Relaxed structures from a DFT study of Bi on As's site at the intrinsic stacking fault on (111) in InAs (F-43m)

They can include metastable forms, forms that only their symmetry keeps from distorting, and reference structures, such as a clean host or a free molecule. Many lattices were held, and may come from another functional. Learned potentials proposed many of the starting structures, and made any amorphous part.

A periodic cell with the fault and a point defect at one site (95 As, 1 Bi and 96 In atoms), relaxed in r2SCAN:
192
Lattice="13.0058 -7.5089 0 0 15.0178 0 0 0 28.3332" pbc="T T T"
As 10.838 -3.755 2.639
As 6.494 -3.75 2.637
As 0 0 2.642
As 4.336 0 2.639
As 8.671 -0.001 2.648
As 2.169 3.754 2.639
As 6.513 3.759 2.637
As 10.839 3.753 2.639
As 0 7.498 2.637
As 4.336 7.509 2.648
As 8.67 7.509 2.639
As 2.168 11.262 2.639
In 8.663 -5.001 3.507
In 2.17 -1.253 3.52
In 10.838 -1.255 3.529
In 6.502 -1.249 3.528
In 0.001 2.504 3.521
In 4.344 2.508 3.507
In 8.674 2.503 3.528
In 2.169 6.254 3.528
In 6.505 6.259 3.528
In 10.837 6.256 3.52
In 0.001 10.002 3.507
In 4.333 10.012 3.529
As 8.653 -4.996 6.157
As 2.168 -1.252 6.173
As 10.838 -1.257 6.184
As 6.499 -1.249 6.183
As 0 2.503 6.173
As 4.355 2.513 6.157
As 8.676 2.505 6.183
As 2.169 6.252 6.183
As 6.508 6.26 6.183
As 10.839 6.257 6.173
As 0.001 9.99 6.157
As 4.331 10.014 6.183
In 10.818 -6.246 7.025
In 2.19 1.264 7.024
In 0.001 12.49 7.024
In 4.332 -2.5 7.068
In 8.667 -2.502 7.063
In 10.841 1.247 7.063
In 6.507 1.255 7.063
In 0.001 5.001 7.068
In 4.341 5.007 7.063
In 8.675 5.008 7.068
In 2.167 8.756 7.063
In 6.5 8.764 7.063
As 10.809 -6.241 9.669
As 4.332 -2.5 9.724
As 8.666 -2.504 9.717
As 10.843 1.248 9.717
As 2.198 1.269 9.669
As 6.505 1.257 9.717
As 0.001 5.001 9.724
As 4.341 5.005 9.717
As 8.676 5.008 9.724
As 2.164 8.757 9.717
As 6.502 8.766 9.717
As 0.001 12.482 9.669
In 0.002 0.001 10.418
In 6.499 -3.752 10.615
In 10.834 -3.755 10.608
In 4.339 0.005 10.608
In 8.671 0 10.599
In 2.174 3.754 10.608
In 6.509 3.757 10.616
In 10.843 3.751 10.607
In 0.001 7.503 10.615
In 4.336 7.51 10.599
In 8.669 7.513 10.608
In 2.165 11.26 10.607
As 6.491 -3.748 13.279
As 10.809 -3.71 13.272
As 4.388 0.002 13.272
As 8.67 -0.001 13.259
As 10.813 3.706 13.272
As 2.195 3.799 13.272
As 6.514 3.761 13.279
As 0 7.496 13.279
As 4.335 7.509 13.259
As 8.617 7.511 13.272
As 2.191 11.216 13.272
Bi 0 15.015 13.265
In 10.691 -6.173 14.222
In 4.325 -2.498 14.173
In 8.645 -2.481 14.166
In 10.829 1.217 14.166
In 2.313 1.336 14.222
In 6.535 1.261 14.166
In 13.004 4.834 14.224
In -0.001 4.995 14.173
In 4.359 5.028 14.166
In 8.679 5.011 14.173
In 2.175 8.727 14.166
In 6.469 8.77 14.166
As 4.33 -2.5 16.835
As 8.665 -2.499 16.829
As 10.838 1.244 16.829
As 6.509 1.255 16.829
As 0 4.999 16.835
As 4.342 5.01 16.829
As 8.677 5.009 16.835
As 2.168 8.753 16.829
As 6.497 8.763 16.829
As 10.811 -6.241 16.87
As 2.196 1.268 16.87
As 0 12.483 16.871
In 6.499 -3.752 17.712
In 10.83 -3.739 17.734
In 0 0.001 17.676
In 4.354 -0.001 17.734
In 8.671 0 17.717
In 10.829 3.739 17.734
In 2.177 3.77 17.734
In 6.508 3.757 17.712
In 0.001 7.504 17.712
In 4.336 7.509 17.717
In 8.654 7.508 17.734
In 2.178 11.248 17.734
As 0.001 0 20.339
As 6.503 -3.755 20.367
As 10.837 -3.747 20.383
As 4.343 -0.003 20.382
As 8.671 0 20.37
As 10.832 3.749 20.383
As 2.169 3.762 20.383
As 6.503 3.754 20.367
As 0 7.509 20.367
As 4.335 7.508 20.37
As 8.664 7.506 20.382
As 2.174 11.258 20.382
In 2.164 -1.249 21.243
In 0 2.497 21.244
In 10.843 6.26 21.243
In 8.669 -5.005 21.253
In 6.509 -1.256 21.258
In 10.839 -1.245 21.258
In 4.337 2.504 21.253
In 8.664 2.5 21.259
In 2.167 6.264 21.259
In 6.498 6.253 21.259
In 0 10.01 21.253
In 4.342 10.008 21.259
As 8.67 -5.006 23.907
As 2.165 -1.251 23.898
As 6.505 -1.253 23.91
As 10.838 -1.25 23.91
As 0 2.5 23.898
As 4.336 2.503 23.907
As 8.669 2.501 23.91
As 2.168 6.259 23.91
As 6.501 6.256 23.91
As 10.841 6.258 23.898
As 0 10.01 23.907
As 4.337 10.01 23.91
In 10.839 -6.258 24.785
In 4.333 -2.502 24.781
In 8.672 -2.504 24.791
In 2.168 1.251 24.784
In 6.502 1.25 24.791
In 10.838 1.252 24.791
In 0.001 5.002 24.781
In 4.335 5.005 24.791
In 8.674 5.007 24.781
In 2.168 8.761 24.791
In 6.505 8.759 24.792
In 0.001 12.515 24.784
As 10.839 -6.258 27.438
As 4.333 -2.502 27.434
As 8.67 -2.503 27.444
As 10.839 1.25 27.444
As 2.168 1.251 27.438
As 6.504 1.251 27.444
As 0.001 5.002 27.434
As 4.337 5.006 27.444
As 8.675 5.007 27.434
As 2.168 8.759 27.444
As 6.503 8.76 27.444
As 0.001 12.515 27.438
In 6.499 -3.752 28.318
In 10.84 -3.755 28.32
In 0.001 0 28.321
In 4.336 -0.001 28.319
In 8.671 0 28.327
In 2.168 3.753 28.32
In 6.509 3.757 28.318
In 10.84 3.755 28.32
In 0.001 7.503 28.318
In 4.336 7.509 28.327
In 8.672 7.508 28.32
In 2.168 11.264 28.319

A periodic cell with the fault and a point defect at one site (95 As, 1 Bi and 96 In atoms), relaxed in r2SCAN:
192
Lattice="13.0058 -7.5089 0 0 15.0178 0 0 0 28.3332" pbc="T T T"
In 10.843 -3.756 -0.001
In 6.5 3.753 0.001
In 2.169 11.268 0
As 6.501 -3.754 2.644
As 0 0 2.646
As 4.335 0 2.645
As 8.67 0.001 2.643
As 2.168 3.754 2.645
As 10.841 3.755 2.643
As 0 7.507 2.644
As 4.336 7.507 2.643
As 8.672 7.51 2.643
As 10.84 -3.755 2.651
As 6.503 3.754 2.652
As 2.168 11.265 2.651
In 8.669 -5.005 3.525
In 6.504 -1.251 3.527
In 2.168 -1.249 3.53
In 10.836 -1.25 3.525
In 0.002 2.502 3.53
In 4.334 2.502 3.529
In 8.674 2.504 3.525
In 2.169 6.258 3.527
In 6.506 6.26 3.525
In 10.838 6.257 3.527
In 0 10.009 3.525
In 4.336 10.009 3.525
As 8.665 -5.003 6.178
As 2.168 -1.251 6.182
As 6.502 -1.251 6.181
As 10.833 -1.249 6.178
As 0.001 2.502 6.182
As 4.334 2.502 6.182
As 8.676 2.506 6.178
As 2.168 6.256 6.181
As 6.508 6.26 6.178
As 10.839 6.258 6.181
As 0 10.005 6.178
As 4.335 10.006 6.178
In 10.833 -6.253 7.054
In 8.67 -2.502 7.065
In 13 -2.501 7.054
In 2.168 1.252 7.07
In 6.508 1.255 7.054
In 10.838 1.251 7.066
In 4.342 5.008 7.054
In 8.672 5.007 7.065
In 2.168 8.759 7.065
In 6.503 8.76 7.066
In 0.001 12.508 7.054
In 4.335 12.509 7.054
As 10.826 -6.252 9.705
As 8.671 -2.504 9.719
As 12.995 -2.497 9.704
As 2.167 1.251 9.721
As 6.515 1.258 9.704
As 10.838 1.251 9.719
As 4.347 5.013 9.704
As 8.669 5.005 9.719
As 2.167 8.761 9.719
As 6.503 8.76 9.719
As -0.001 12.501 9.705
As 4.335 12.501 9.705
In 6.505 -3.755 10.606
In 10.839 -3.755 10.61
In 4.354 -0.01 10.567
In 8.672 -0.002 10.606
In 2.168 3.776 10.567
In 6.502 3.754 10.61
In 10.836 3.753 10.606
In 0.001 7.511 10.606
In 4.335 7.511 10.606
In 8.669 7.507 10.606
In 12.987 7.498 10.568
In 2.168 11.264 10.61
As 4.364 -0.016 13.22
As 2.168 3.787 13.22
As 12.979 7.494 13.221
As 6.506 -3.754 13.268
As 10.842 -3.757 13.274
As 8.673 -0.003 13.268
As 6.498 3.752 13.274
As 10.834 3.754 13.267
As 0.002 7.512 13.268
As 4.334 7.513 13.268
As 8.668 7.505 13.268
As 2.167 11.269 13.273
In 2.17 1.253 13.979
In 4.339 -2.502 14.157
In 8.674 -2.505 14.16
In 6.504 1.245 14.157
In 10.838 1.251 14.154
In 0.004 5.009 14.157
In 4.33 5.01 14.157
In 8.667 5.003 14.16
In 12.999 5.009 14.155
In 2.167 8.764 14.16
In 6.502 8.761 14.154
In 10.837 8.754 14.156
As 8.681 -2.509 16.822
As 12.984 -2.457 16.822
As 6.555 1.248 16.821
Bi 2.162 1.251 16.826
As 10.838 1.251 16.815
As 8.66 5 16.822
As 12.977 4.961 16.82
As 4.359 5.053 16.821
As 2.167 8.773 16.823
As 6.502 8.761 16.815
As 10.785 8.757 16.821
As 4.364 12.472 16.821
In 10.847 -3.759 17.711
In 8.701 -0.013 17.712
In 13.002 0.033 17.711
In 10.812 3.733 17.711
In 6.496 3.75 17.711
In 4.34 7.543 17.712
In 8.639 7.497 17.711
In 6.53 11.244 17.712
In 2.169 11.273 17.711
In 4.481 -0.083 17.771
In 2.169 3.924 17.773
In 12.854 7.421 17.774
As 6.51 -3.755 20.367
As 10.837 -3.754 20.364
As 4.363 -0.016 20.412
As 8.675 -0.006 20.367
As 2.168 3.787 20.413
As 6.504 3.755 20.364
As 10.831 3.754 20.367
As 0.003 7.516 20.367
As 4.332 7.516 20.367
As 8.666 7.503 20.367
As 12.978 7.493 20.413
As 2.167 11.262 20.364
In 13.001 -5.002 21.248
In 10.844 -1.25 21.25
In 4.34 2.506 21.249
In 8.669 2.497 21.25
In 13.001 2.508 21.25
In 6.497 6.259 21.25
In 4.34 10.016 21.25
In 8.672 10.005 21.25
In 2.169 13.761 21.249
In 6.526 -1.264 21.286
In 10.815 6.244 21.287
In 2.168 6.285 21.287
As 8.673 -5.008 23.905
As 2.167 -1.252 23.905
As 6.515 -1.258 23.933
As 10.842 -1.252 23.904
As 0 2.503 23.905
As 4.336 2.503 23.905
As 8.668 2.5 23.905
As 2.168 6.271 23.933
As 6.5 6.256 23.905
As 10.826 6.251 23.934
As -0.001 10.015 23.905
As 4.337 10.016 23.904
In 10.84 -6.256 24.792
In 4.334 -2.502 24.792
In 8.684 -2.51 24.8
In 2.169 1.252 24.787
In 6.503 1.252 24.793
In 10.839 1.252 24.787
In 0.001 5.005 24.792
In 4.336 5.005 24.792
In 8.659 4.999 24.801
In 2.169 8.775 24.8
In 6.503 8.76 24.786
In 0.002 12.515 24.792
As 10.84 -6.256 27.445
As 4.335 -2.503 27.445
As 2.168 1.252 27.441
As 6.503 1.253 27.446
As 10.839 1.251 27.44
As 0 5.005 27.445
As 4.337 5.005 27.445
As 6.503 8.761 27.44
As 0.002 12.515 27.445
As 8.676 -2.506 27.451
As 8.666 5.003 27.452
As 2.168 8.767 27.451
In 6.504 -3.754 28.324
In 0.001 0.001 28.326
In 4.335 0.001 28.325
In 8.671 0.001 28.324
In 2.169 3.754 28.325
In 10.84 3.754 28.324
In 0.001 7.509 28.324
In 4.337 7.509 28.323
In 8.671 7.51 28.323

A periodic cell with the fault and a point defect at one site (95 As, 1 Bi and 96 In atoms), relaxed in r2SCAN:
192
Lattice="13.0058 -7.5089 0 0 15.0178 0 0 0 28.3332" pbc="T T T"
As 6.5 -3.754 2.644
As 10.82 -3.744 2.618
As 0 0 2.636
As 4.336 0 2.635
As 8.668 0.003 2.643
As 2.168 3.755 2.635
As 6.521 3.765 2.617
As 10.842 3.755 2.643
As -0.001 7.505 2.644
As 4.336 7.506 2.643
As 8.673 7.511 2.643
As 2.168 11.242 2.618
In 8.669 -5.003 3.525
In 12.985 -4.993 3.488
In 10.835 -1.251 3.525
In 6.501 -1.25 3.525
In 4.357 2.515 3.487
In 8.673 2.506 3.524
In 2.168 6.255 3.525
In 6.506 6.258 3.524
In 10.84 6.259 3.525
In 0.001 10.009 3.525
In 4.334 10.009 3.525
In 2.168 13.742 3.488
As 12.976 -4.988 6.134
As 4.367 2.521 6.134
As 2.168 13.731 6.134
As 8.672 -5.005 6.18
As 6.507 -1.254 6.182
As 10.838 -1.253 6.18
As 8.67 2.504 6.179
As 2.168 6.262 6.182
As 6.504 6.256 6.179
As 10.834 6.255 6.182
As 0.002 10.012 6.18
As 4.334 10.012 6.18
In 2.169 1.252 6.874
In 4.34 -2.502 7.064
In 8.675 -2.505 7.072
In 6.505 1.247 7.064
In 10.838 1.252 7.056
In 0.004 5.009 7.065
In 4.332 5.01 7.064
In 8.668 5.004 7.073
In 13.001 5.007 7.065
In 2.168 8.765 7.072
In 6.503 8.76 7.056
In 10.837 8.756 7.065
As 8.679 -2.508 9.727
As 12.979 -2.46 9.721
Bi 2.165 1.251 9.713
As 6.555 1.253 9.721
As 10.838 1.25 9.71
As 8.662 5.001 9.728
As 12.981 4.959 9.721
As 4.363 5.051 9.721
As 2.167 8.77 9.727
As 6.502 8.761 9.71
As 10.785 8.762 9.721
As 4.36 12.47 9.721
In 10.843 -3.757 10.625
In 8.702 -0.008 10.615
In 12.998 0.03 10.616
In 10.816 3.731 10.615
In 6.498 3.752 10.625
In 4.344 7.54 10.615
In 8.639 7.501 10.615
In 6.525 11.242 10.616
In 2.168 11.269 10.625
In 4.481 -0.083 10.669
In 2.169 3.923 10.67
In 12.857 7.423 10.671
As 6.508 -3.758 13.279
As 10.843 -3.758 13.286
As 4.363 -0.016 13.317
As 8.676 -0.003 13.278
As 2.168 3.787 13.318
As 6.498 3.752 13.286
As 10.833 3.751 13.278
As -0.001 7.515 13.279
As 4.335 7.515 13.278
As 8.665 7.506 13.279
As 12.978 7.493 13.319
As 2.167 11.269 13.286
In 2.168 1.251 14.129
In 8.673 -2.505 14.168
In 12.995 -2.49 14.189
In 6.519 1.252 14.189
In 10.837 1.251 14.17
In 4.344 5.02 14.189
In 8.667 5.004 14.168
In 12.998 4.99 14.189
In 2.167 8.763 14.168
In 6.502 8.76 14.17
In 10.82 8.761 14.189
In 4.342 12.499 14.189
As 10.832 -6.253 16.846
As 8.669 -2.502 16.83
As 13 -2.5 16.845
As 2.168 1.252 16.8
As 6.509 1.256 16.846
As 10.838 1.252 16.831
As 4.342 5.01 16.846
As 8.673 5.007 16.83
As 2.168 8.758 16.83
As 6.503 8.76 16.831
As 0 12.508 16.846
As 4.335 12.508 16.845
In 6.507 -3.757 17.717
In 10.832 -3.75 17.723
In 0.005 0.003 17.702
In 4.331 0.003 17.702
In 8.675 -0.001 17.718
In 2.168 3.75 17.702
In 6.51 3.759 17.723
In 10.835 3.752 17.718
In 0 7.513 17.717
In 4.337 7.514 17.718
In 8.667 7.508 17.718
In 2.168 11.256 17.723
As 6.504 -3.755 20.369
As 10.837 -3.753 20.374
As 0.002 0.002 20.357
As 4.332 0.002 20.357
As 8.672 0 20.37
As 2.168 3.751 20.357
As 6.504 3.755 20.375
As 10.837 3.754 20.37
As 0 7.51 20.369
As 4.336 7.51 20.37
As 8.669 7.509 20.37
As 2.168 11.262 20.374
In 2.168 -1.249 21.246
In 6.5 -1.249 21.242
In 0.002 2.502 21.246
In 4.334 2.502 21.245
In 2.168 6.254 21.241
In 10.841 6.26 21.242
In 8.67 -5.006 21.252
In 10.839 -1.25 21.253
In 8.672 2.502 21.253
In 6.503 6.259 21.253
In -0.001 10.012 21.253
In 4.337 10.012 21.252
As 8.67 -5.005 23.905
As 2.168 -1.25 23.9
As 10.838 -1.25 23.905
As 6.5 -1.25 23.895
As 0.001 2.503 23.9
As 4.335 2.503 23.899
As 8.672 2.503 23.905
As 2.168 6.254 23.895
As 6.504 6.259 23.905
As 10.842 6.26 23.895
As 0 10.011 23.905
As 4.336 10.011 23.905
In 10.839 -6.257 24.781
In 4.335 -2.502 24.781
In 8.666 -2.5 24.779
In 2.168 1.252 24.784
In 6.503 1.251 24.781
In 10.838 1.252 24.789
In 0.001 5.006 24.781
In 4.335 5.006 24.781
In 8.676 5.01 24.778
In 2.168 8.755 24.779
In 6.503 8.761 24.789
In 0.001 12.516 24.781
As 10.839 -6.256 27.434
As 4.336 -2.503 27.434
As 8.662 -2.497 27.431
As 2.168 1.252 27.437
As 6.504 1.253 27.433
As 10.839 1.252 27.442
As 0 5.007 27.434
As 4.337 5.006 27.433
As 8.681 5.012 27.431
As 2.168 8.75 27.431
As 6.504 8.761 27.442
As 0.001 12.515 27.434
In 6.501 -3.753 28.322
In 10.831 -3.749 28.302
In 0 0 28.317
In 4.337 0 28.316
In 8.67 0.003 28.322
In 2.168 3.757 28.316
In 6.513 3.76 28.301
In 10.842 3.756 28.322
In 0 7.507 28.322
In 4.337 7.507 28.321
In 8.673 7.512 28.322
In 2.169 11.254 28.302

A periodic cell with the fault and a point defect at one site (95 As, 1 Bi and 96 In atoms), relaxed in r2SCAN:
192
Lattice="13.0058 -7.5089 0 0 15.0178 0 0 0 28.3332" pbc="T T T"
Bi 13.004 -7.507 2.643
As 6.511 -3.759 2.645
As 10.813 -3.71 2.645
As 4.387 0 2.644
As 8.671 0 2.634
As 10.813 3.71 2.644
As 2.195 3.799 2.644
As 6.496 3.75 2.646
As 0 7.517 2.646
As 4.335 7.51 2.634
As 8.619 7.509 2.644
As 2.193 11.22 2.645
In 8.675 -5.008 3.538
In 6.534 -1.261 3.533
In 10.832 -1.22 3.533
In 4.333 2.501 3.538
In 8.648 2.482 3.533
In 6.472 6.248 3.533
In 2.175 6.289 3.533
In 0.001 10.016 3.538
In 4.359 9.992 3.533
In 2.313 -1.334 3.592
In 0.001 2.674 3.594
In 10.692 6.172 3.594
As 8.668 -5.004 6.191
As 2.195 -1.267 6.235
As 6.507 -1.256 6.19
As 10.841 -1.245 6.19
As 0 2.535 6.236
As 4.338 2.504 6.191
As 8.665 2.502 6.19
As 10.811 6.242 6.236
As 2.166 6.264 6.19
As 6.499 6.253 6.19
As 0 10.01 6.191
As 4.341 10.011 6.19
In 10.834 -6.254 7.072
In 4.358 -2.516 7.108
In 8.676 -2.5 7.075
In 6.503 1.246 7.074
In 2.173 1.254 7.073
In 10.833 1.255 7.074
In 0 5.033 7.109
In 4.33 5.009 7.075
In 8.648 4.993 7.109
In 2.173 8.764 7.074
In 6.503 8.754 7.074
In 0.001 12.51 7.073
As 10.838 -6.257 9.728
As 8.673 -2.503 9.728
As 6.501 1.25 9.728
As 2.168 1.252 9.728
As 10.837 1.254 9.728
As 4.333 5.006 9.728
As 2.169 8.763 9.728
As 6.504 8.759 9.728
As 0 12.515 9.728
As 4.346 -2.509 9.753
As 0 5.019 9.754
As 8.659 5 9.754
In 6.514 -3.76 10.627
In 10.838 -3.755 10.618
In 0 0.001 10.615
In 4.335 0.001 10.619
In 8.671 0.001 10.616
In 6.492 3.749 10.628
In 2.168 3.755 10.618
In 10.839 3.755 10.618
In 0 7.522 10.628
In 4.335 7.51 10.616
In 8.671 7.51 10.618
In 2.167 11.264 10.618
As 6.506 -3.756 13.285
As 10.836 -3.755 13.278
As -0.001 0.001 13.277
As 4.334 0.002 13.278
As 8.67 0.001 13.277
As 2.168 3.754 13.278
As 6.498 3.753 13.286
As 10.839 3.755 13.278
As -0.001 7.514 13.286
As 4.334 7.51 13.277
As 8.67 7.511 13.278
As 2.166 11.264 13.278
In 10.838 -6.257 14.165
In 4.334 -2.502 14.159
In 8.672 -2.501 14.167
In 13.005 -2.503 14.159
In 6.502 1.249 14.167
In 2.166 1.252 14.165
In 10.835 1.253 14.167
In 4.332 5.008 14.167
In 8.67 5.007 14.159
In 2.169 8.762 14.167
In 6.502 8.758 14.167
In -0.001 12.516 14.165
As 10.838 -6.256 16.825
As 4.333 -2.5 16.819
As 8.67 -2.5 16.827
As 2.167 1.253 16.825
As 6.504 1.252 16.827
As 10.837 1.253 16.827
As 0 5.005 16.819
As 4.335 5.008 16.827
As 8.672 5.009 16.819
As 2.168 8.762 16.827
As 6.502 8.761 16.827
As 0 12.517 16.825
In 6.5 -3.751 17.7
In 10.839 -3.752 17.704
In 0 0.002 17.707
In 4.335 0.001 17.704
In 8.671 0.002 17.709
In 2.167 3.757 17.704
In 6.506 3.758 17.701
In 10.837 3.757 17.704
In 0 7.507 17.7
In 4.335 7.511 17.709
In 8.67 7.51 17.704
In 2.169 11.266 17.704
As 10.837 -3.753 20.356
As 6.494 -3.748 20.352
As 0 0.001 20.36
As 4.336 0.002 20.356
As 8.67 0.001 20.362
As 2.168 3.756 20.356
As 6.511 3.761 20.352
As 10.838 3.755 20.356
As 0 7.501 20.352
As 4.335 7.51 20.362
As 8.67 7.511 20.356
As 2.167 11.264 20.356
In 8.662 -5 21.224
In 2.169 -1.251 21.238
In 10.837 -1.252 21.243
In 6.502 -1.248 21.242
In 0 2.506 21.238
In 4.343 2.509 21.224
In 8.673 2.505 21.242
In 2.169 6.257 21.242
In 6.504 6.261 21.243
In 10.837 6.258 21.238
In 0 10.004 21.224
In 4.333 10.014 21.242
As 8.653 -4.995 23.873
As 2.168 -1.25 23.891
As 10.838 -1.253 23.897
As 6.501 -1.248 23.897
As 0 2.504 23.891
As 4.353 2.514 23.874
As 8.674 2.505 23.897
As 2.169 6.256 23.897
As 6.505 6.261 23.897
As 10.839 6.259 23.89
As 0 9.992 23.873
As 4.333 10.014 23.897
In 10.817 -6.244 24.744
In 2.189 1.265 24.744
In 0 12.492 24.744
In 4.334 -2.501 24.779
In 8.669 -2.501 24.779
In 10.839 1.25 24.779
In 6.506 1.255 24.779
In 0.001 5.005 24.779
In 4.338 5.008 24.78
In 8.673 5.008 24.778
In 2.168 8.759 24.779
In 6.501 8.763 24.779
As 10.809 -6.24 27.39
As 4.339 -2.504 27.435
As 8.671 -2.504 27.434
As 2.198 1.269 27.391
As 6.503 1.252 27.434
As 10.84 1.252 27.434
As 0.001 5.01 27.435
As 4.336 5.005 27.434
As 8.668 5.004 27.435
As 2.167 8.761 27.434
As 6.505 8.761 27.434
As 0.001 12.481 27.391
In 0.001 0 28.136
In 6.506 -3.756 28.324
In 10.843 -3.751 28.32
In 4.338 -0.005 28.32
In 8.672 0 28.313
In 2.164 3.759 28.32
In 6.501 3.753 28.324
In 10.834 3.757 28.32
In 0.001 7.513 28.324
In 4.336 7.509 28.313
In 8.67 7.504 28.32
In 2.174 11.265 28.32

A periodic cell with the fault and a point defect at one site (95 As, 1 Bi and 96 In atoms), relaxed in r2SCAN:
192
Lattice="13.0058 -7.5089 0 0 15.0178 0 0 0 28.3332" pbc="T T T"
In 10.844 -3.757 -0.002
In 6.498 3.752 -0.001
In 2.168 11.269 -0.002
In 4.481 -0.083 0.053
In 2.169 3.925 0.054
In 12.855 7.422 0.054
As 6.51 -3.755 2.651
As 10.837 -3.753 2.65
As 4.364 -0.016 2.695
As 8.675 -0.006 2.651
As 2.168 3.787 2.696
As 6.504 3.755 2.651
As 10.831 3.754 2.651
As 0.003 7.516 2.651
As 4.332 7.516 2.651
As 8.666 7.503 2.651
As 12.978 7.492 2.695
As 2.168 11.262 2.65
In 13.002 -5.003 3.532
In 10.845 -1.249 3.535
In 4.34 2.505 3.534
In 8.67 2.497 3.535
In 13.001 2.507 3.535
In 6.497 6.26 3.535
In 4.34 10.016 3.535
In 8.672 10.006 3.534
In 2.169 13.762 3.532
In 6.526 -1.264 3.571
In 10.816 6.245 3.571
In 2.168 6.284 3.571
As 8.673 -5.008 6.189
As 2.167 -1.252 6.189
As 6.515 -1.258 6.217
As 10.842 -1.252 6.19
As 0 2.503 6.188
As 4.336 2.504 6.189
As 8.668 2.501 6.19
As 2.168 6.272 6.218
As 6.499 6.257 6.189
As 10.826 6.251 6.217
As -0.001 10.015 6.189
As 4.337 10.016 6.19
In 10.84 -6.256 7.076
In 4.335 -2.501 7.076
In 8.684 -2.509 7.085
In 2.168 1.252 7.071
In 6.502 1.252 7.076
In 10.839 1.252 7.071
In 0.001 5.005 7.076
In 4.335 5.005 7.076
In 8.659 4.999 7.085
In 2.168 8.776 7.085
In 6.503 8.761 7.071
In 0.001 12.516 7.076
As 10.839 -6.256 9.728
As 4.335 -2.503 9.728
As 8.676 -2.506 9.735
As 2.168 1.252 9.724
As 6.503 1.253 9.729
As 10.839 1.252 9.723
As 0 5.005 9.728
As 4.336 5.006 9.729
As 8.666 5.004 9.735
As 2.168 8.766 9.735
As 6.503 8.761 9.723
As 0.001 12.515 9.729
In 6.503 -3.755 10.612
In 10.842 -3.756 10.621
In 0.001 0.001 10.613
In 4.335 0.001 10.613
In 8.672 0.001 10.612
In 2.168 3.754 10.613
In 6.5 3.753 10.621
In 10.839 3.754 10.612
In 0 7.509 10.612
In 4.337 7.51 10.612
In 8.671 7.51 10.612
In 2.168 11.268 10.621
As 10.838 -3.754 13.279
As 0 0 13.274
As 4.335 0 13.273
As 8.672 0.002 13.272
As 13.004 0 13.273
As 2.168 3.754 13.273
As 6.503 3.755 13.28
As 10.839 3.753 13.272
As 4.337 7.509 13.272
As 8.67 7.511 13.272
As 2.168 11.264 13.28
As 6.502 11.262 13.273
In 4.336 -2.502 14.159
In 8.668 -2.501 14.155
In 6.503 1.25 14.159
In 2.167 1.252 14.161
In 10.838 1.252 14.162
In 0.001 5.007 14.159
In 4.333 5.007 14.159
In 8.674 5.008 14.155
In 13.004 5.006 14.16
In 2.168 8.757 14.155
In 6.503 8.76 14.162
In 10.837 8.759 14.16
As 10.838 -6.256 16.819
As 4.336 -2.503 16.819
As 8.663 -2.497 16.815
As 2.168 1.252 16.821
As 6.504 1.252 16.819
As 10.839 1.252 16.823
As 0 5.007 16.819
As 4.336 5.007 16.819
As 8.679 5.011 16.815
As 2.168 8.751 16.815
As 6.503 8.761 16.823
As 0 12.515 16.819
In 6.502 -3.754 17.704
In 10.831 -3.749 17.686
In 0 0 17.7
In 4.337 0 17.699
In 8.67 0.002 17.704
In 2.168 3.757 17.699
In 6.511 3.76 17.685
In 10.841 3.755 17.704
In 0 7.508 17.704
In 4.337 7.508 17.704
In 8.672 7.511 17.704
In 2.169 11.255 17.686
As 10.821 -3.744 20.335
As 6.521 3.766 20.334
As 2.168 11.244 20.335
As 6.5 -3.754 20.358
As 0 0.001 20.352
As 4.335 0.001 20.351
As 8.669 0.003 20.358
As 2.168 3.754 20.351
As 10.842 3.755 20.358
As -0.001 7.507 20.358
As 4.336 7.507 20.358
As 8.672 7.512 20.358
In 8.669 -5.003 21.24
In 12.986 -4.993 21.205
In 6.501 -1.249 21.238
In 10.836 -1.25 21.24
In 4.357 2.516 21.205
In 8.674 2.506 21.24
In 2.168 6.255 21.238
In 6.506 6.259 21.24
In 10.84 6.259 21.238
In 0.002 10.01 21.24
In 4.335 10.01 21.24
In 2.168 13.744 21.206
As 8.672 -5.005 23.895
As 12.977 -4.989 23.852
As 6.507 -1.254 23.895
As 10.839 -1.252 23.895
As 4.366 2.521 23.851
As 8.67 2.504 23.895
As 2.167 6.262 23.895
As 6.503 6.257 23.895
As 10.834 6.256 23.895
As 0.001 10.013 23.895
As 4.335 10.013 23.895
As 2.168 13.733 23.852
In 2.17 1.253 24.6
In 4.34 -2.501 24.78
In 8.674 -2.504 24.784
In 6.505 1.246 24.78
In 10.838 1.252 24.774
In 0.004 5.009 24.78
In 4.331 5.011 24.78
In 8.668 5.005 24.785
In 13.001 5.008 24.779
In 2.168 8.765 24.784
In 6.503 8.761 24.774
In 10.838 8.756 24.78
As 8.679 -2.509 27.439
As 12.981 -2.458 27.438
Bi 2.163 1.252 27.441
As 6.554 1.251 27.438
As 10.836 1.251 27.429
As 8.661 5.001 27.44
As 12.979 4.961 27.438
As 4.361 5.051 27.438
As 2.166 8.771 27.439
As 6.501 8.761 27.429
As 10.785 8.76 27.438
As 4.361 12.471 27.438
In 8.7 -0.012 28.327
In 12.999 0.032 28.327
In 10.813 3.733 28.327
In 4.34 7.54 28.327
In 8.638 7.499 28.327
In 6.527 11.243 28.327
